Relaxed structures from a DFT study of NO adsorbed on Al/Ni-terminated NiAl(110)

They can include metastable forms and reference structures, such as a clean host or a free molecule. Learned potentials proposed many of the starting structures, and made any amorphous part.

A slab (Al32NNi32O), relaxed in rev-vdW-DF2 with the first 32 atoms held:
66
Lattice="9.9787 0 0 -3.3262 9.408 0 0 0 20" pbc="T T F"
Ni 0 0 6
Al 2.495 0 6
Ni 4.989 0 6
Al 7.484 0 6
Al -0.832 2.352 6
Ni 1.663 2.352 6
Al 4.158 2.352 6
Ni 6.652 2.352 6
Ni -1.663 4.704 6
Al 0.832 4.704 6
Ni 3.326 4.704 6
Al 5.821 4.704 6
Al -2.495 7.056 6
Ni 0 7.056 6
Al 2.495 7.056 6
Ni 4.989 7.056 6
Al 0.832 1.176 8.037
Ni 3.326 1.176 8.037
Al 5.821 1.176 8.037
Ni 8.316 1.176 8.037
Ni 0 3.528 8.037
Al 2.495 3.528 8.037
Ni 4.989 3.528 8.037
Al 7.484 3.528 8.037
Al -0.832 5.88 8.037
Ni 1.663 5.88 8.037
Al 4.158 5.88 8.037
Ni 6.653 5.88 8.037
Ni -1.663 8.232 8.037
Al 0.832 8.232 8.037
Ni 3.326 8.232 8.037
Al 5.821 8.232 8.037
Al 2.485 0.001 10.05
Ni 4.964 0.016 10.019
Al 7.474 0.007 10.037
Al 9.125 2.326 10.004
Al 4.15 2.358 10.037
Ni 6.629 2.371 10.018
Al 5.817 4.713 10.049
Al -2.496 7.056 10.039
Al 2.512 7.085 10.004
Ni 5.009 7.057 10.017
Ni -3.32 9.389 10.017
Ni 1.668 2.392 10.102
Ni -1.641 4.729 10.076
Ni 3.29 4.686 10.103
Ni -0.016 7.027 10.076
Al 0.836 4.701 10.17
Ni 3.3 1.208 11.967
Ni 8.27 1.158 11.967
Ni -0.261 3.271 12.023
Ni 4.951 3.542 11.967
Ni 6.661 5.899 11.98
Ni 1.817 6.213 12.024
Ni -1.678 8.217 11.98
Ni 3.328 8.281 11.968
Al 0.81 1.097 12.145
Al 4.224 5.926 12.145
Al 5.789 1.198 12.174
Al 7.357 3.511 12.18
Al -0.902 5.929 12.249
Al 5.808 8.241 12.172
Al 0.805 8.358 12.18
Al 2.55 3.489 12.303
N 0.655 4.828 12.606
O 1.482 4.244 13.624

A slab (Al32NNi32O), relaxed in rev-vdW-DF2 with the first 32 atoms held:
66
Lattice="9.9787 0 0 -3.3262 9.408 0 0 0 20" pbc="T T F"
Ni 0 0 6
Al 2.495 0 6
Ni 4.989 0 6
Al 7.484 0 6
Al -0.832 2.352 6
Ni 1.663 2.352 6
Al 4.158 2.352 6
Ni 6.652 2.352 6
Ni -1.663 4.704 6
Al 0.832 4.704 6
Ni 3.326 4.704 6
Al 5.821 4.704 6
Al -2.495 7.056 6
Ni 0 7.056 6
Al 2.495 7.056 6
Ni 4.989 7.056 6
Al 0.832 1.176 8.037
Ni 3.326 1.176 8.037
Al 5.821 1.176 8.037
Ni 8.316 1.176 8.037
Ni 0 3.528 8.037
Al 2.495 3.528 8.037
Ni 4.989 3.528 8.037
Al 7.484 3.528 8.037
Al -0.832 5.88 8.037
Ni 1.663 5.88 8.037
Al 4.158 5.88 8.037
Ni 6.653 5.88 8.037
Ni -1.663 8.232 8.037
Al 0.832 8.232 8.037
Ni 3.326 8.232 8.037
Al 5.821 8.232 8.037
Ni 1.686 2.333 10.019
Al 4.165 2.347 10.037
Al -0.81 2.378 10.004
Ni -1.669 4.723 10.017
Al 0.841 4.697 10.037
Ni 3.351 4.688 10.019
Al 5.83 4.703 10.049
Al 2.477 7.027 10.004
Al -2.494 7.055 10.039
Ni -0.02 7.055 10.017
Al -0.828 9.399 10.049
Ni 5.026 0.018 10.103
Ni 6.648 2.312 10.102
Ni 5.005 7.085 10.076
Ni 6.63 9.383 10.076
Al 7.479 0.003 10.168
Ni 3.365 1.162 11.967
Ni 8.577 1.433 12.024
Ni 0.046 3.547 11.968
Ni 5.016 3.496 11.967
Ni 1.661 5.831 11.968
Ni 6.667 5.895 11.98
Ni 3.172 7.9 12.024
Ni -1.673 8.214 11.98
Al 7.505 3.607 12.145
Al 0.764 8.185 12.145
Al 0.959 1.193 12.18
Al 2.526 3.506 12.174
Al 4.184 5.754 12.18
Al -0.819 5.871 12.172
Al 5.89 8.183 12.249
Al 5.766 1.215 12.303
N 4.333 9.285 12.607
O 6.832 0.459 13.626

A slab (Al32NNi32O), relaxed in rev-vdW-DF2 with the first 32 atoms held:
66
Lattice="9.9787 0 0 -3.3262 9.408 0 0 0 20" pbc="T T F"
Ni 0 0 6
Al 2.495 0 6
Ni 4.989 0 6
Al 7.484 0 6
Al -0.832 2.352 6
Ni 1.663 2.352 6
Al 4.158 2.352 6
Ni 6.652 2.352 6
Ni -1.663 4.704 6
Al 0.832 4.704 6
Ni 3.326 4.704 6
Al 5.821 4.704 6
Al -2.495 7.056 6
Ni 0 7.056 6
Al 2.495 7.056 6
Ni 4.989 7.056 6
Al 0.832 1.176 8.037
Ni 3.326 1.176 8.037
Al 5.821 1.176 8.037
Ni 8.316 1.176 8.037
Ni 0 3.528 8.037
Al 2.495 3.528 8.037
Ni 4.989 3.528 8.037
Al 7.484 3.528 8.037
Al -0.832 5.88 8.037
Ni 1.663 5.88 8.037
Al 4.158 5.88 8.037
Ni 6.653 5.88 8.037
Ni -1.663 8.232 8.037
Al 0.832 8.232 8.037
Ni 3.326 8.232 8.037
Al 5.821 8.232 8.037
Al -0.823 2.346 10.036
Ni 6.677 2.333 10.018
Al 4.181 2.378 10.004
Ni -1.637 4.688 10.019
Ni 3.321 4.722 10.017
Al 5.831 4.697 10.037
Al 7.467 7.026 10.004
Al 2.496 7.055 10.039
Ni 4.97 7.055 10.017
Al 4.162 9.399 10.05
Ni 0.037 0.017 10.103
Ni 1.66 2.312 10.102
Al 0.842 4.703 10.05
Ni 0.016 7.085 10.076
Ni 1.641 9.383 10.077
Al 2.491 0.003 10.168
Ni 8.357 1.162 11.968
Ni 3.588 1.431 12.024
Ni 0.027 3.494 11.967
Ni 5.036 3.546 11.968
Ni 6.651 5.83 11.968
Ni 1.679 5.895 11.981
Ni -1.818 7.898 12.024
Ni 3.316 8.213 11.98
Al 2.517 3.606 12.146
Al 5.753 8.185 12.143
Al 5.949 1.193 12.179
Al 7.516 3.506 12.174
Al -0.804 5.753 12.181
Al 4.171 5.87 12.172
Al 0.901 8.185 12.249
Al 0.778 1.214 12.3
N -0.658 9.284 12.608
O 1.838 0.455 13.625
